Relaxed crystal structures

Li3AlF6 (Pna21), relaxed in r2SCAN:
{"group": "Pna2_1", "cell": {"a": 9.433, "b": 8.188, "c": 4.853}, "sites": [["Li", "4a", 0.1041, 0.0474, 0], ["Li", "4a", 0.1253, 0.6452, 0.4892], ["Li", "4a", 0.1464, 0.4517, 0.994], ["Al", "4a", 0.1285, 0.2597, 0.496], ["F", "4a", 0.0127, 0.4101, 0.6645], ["F", "4a", 0.0241, 0.257, 0.1847], ["F", "4a", 0.0279, 0.0971, 0.6445], ["F", "4a", 0.2255, 0.4334, 0.356], ["F", "4a", 0.237, 0.2659, 0.8009], ["F", "4a", 0.2458, 0.1173, 0.3221]]}

Li4BeF6 (Cc), relaxed in r2SCAN:
{"group": "Cc", "cell": {"a": 9.331, "b": 5.343, "c": 9.378, "beta": 110.71}, "sites": [["Li", "4a", 0, 0.0917, 0], ["Li", "4a", 0.1371, 0.28, 0.3401], ["Li", "4a", 0.3172, 0.3932, 0.681], ["Li", "4a", 0.3444, 0.1094, 0.9914], ["Be", "4a", 0.0717, 0.2297, 0.7486], ["F", "4a", 0.1272, 0.4684, 0.6925], ["F", "4a", 0.1332, 0.0105, 0.1997], ["F", "4a", 0.1356, 0.2385, 0.9234], ["F", "4a", 0.3244, 0.2405, 0.503], ["F", "4a", 0.397, 0.2836, 0.1782], ["F", "4a", 0.4502, 0.2907, 0.8792]]}

Li4BeF6 (P-1), relaxed in r2SCAN:
{"group": "P-1", "cell": {"a": 5.963, "b": 7.613, "c": 4.69, "alpha": 89.96, "beta": 92.26, "gamma": 77}, "sites": [["Li", "2i", 0.3347, 0.1469, -0.0576], ["Li", "2i", 0.8099, 0.1726, -0.0079], ["Li", "1e", 0.5, 0.5, 0], ["Li", "1c", 0, 0.5, 0], ["Li", "2i", 0.1601, 0.0544, 0.4085], ["Be", "2i", 0.2966, 0.3887, 0.3843], ["F", "2i", 0.9198, 0.9535, 0.2328], ["F", "2i", 0.3888, 0.9426, 0.2069], ["F", "2i", 0.1136, 0.2866, 0.2393], ["F", "2i", 0.527, 0.2988, 0.2477], ["F", "2i", 0.2291, 0.5787, 0.2253], ["F", "2i", 0.7193, 0.6124, 0.2918]]}

LiGeF5 (C2/c), relaxed in r2SCAN:
{"group": "C2/c", "cell": {"a": 7.8, "b": 6.81, "c": 7.316, "beta": 118.37}, "sites": [["Li", "4e", 0, 0.4245, 0.25], ["Ge", "4a", 0, 0, 0], ["F", "4e", 0, 0.9291, 0.25], ["F", "8f", 0.0358, 0.2499, 0.463], ["F", "8f", 0.2543, 0.0376, 0.1377]]}

KLiF2 (C2/c), relaxed in r2SCAN:
{"group": "C2/c", "cell": {"a": 5.647, "b": 10.689, "c": 7.543, "beta": 97.23}, "sites": [["K", "8f", 0.2323, 0.4105, 0.431], ["Li", "8f", 0.2606, 0.1979, 0.1401], ["F", "4e", 0, 0.1954, 0.25], ["F", "4e", 0, 0.602, 0.25], ["F", "8f", 0.3029, 0.3658, 0.0871]]}

Li2SbF5 (Cm), relaxed in r2SCAN:
{"group": "Cm", "cell": {"a": 6.843, "b": 6.844, "c": 5.077, "beta": 112.18}, "sites": [["Li", "2a", 0, 0, 0], ["Li", "2a", 0.1542, 0, 0.5475], ["Sb", "2a", 0.5833, 0, 0.3068], ["F", "2a", 0.3317, 0, 0.9179], ["F", "2a", 0.7335, 0, 1.0472], ["F", "2a", 0.9048, 0, 0.6076], ["F", "4b", 0.1323, 0.1957, 0.2767]]}

Li5GaF8 (Cmmm), relaxed in r2SCAN:
{"group": "Cmmm", "cell": {"a": 5.704, "b": 8.199, "c": 5.831}, "sites": [["Li", "2a", 0, 0, 0], ["Li", "8m", 0.25, 0.25, 0.2262], ["Ga", "2d", 0, 0, 0.5], ["F", "4i", 0, 0.234, 0], ["F", "4j", 0, 0.2312, 0.5], ["F", "8o", 0.2247, 0, 0.2636]]}

Li5GaF8 (P4332), relaxed in r2SCAN:
{"group": "P4_332", "cell": {"a": 8.184}, "sites": [["Ga", "4b", 0.625, 0.625, 0.625], ["Li", "12d", 0.125, 0.3923, 0.8577], ["Li", "8c", -0.0027, -0.0027, -0.0027], ["F", "8c", 0.3806, 0.3806, 0.3806], ["F", "24e", 0.1213, 0.1064, 0.3796]]}
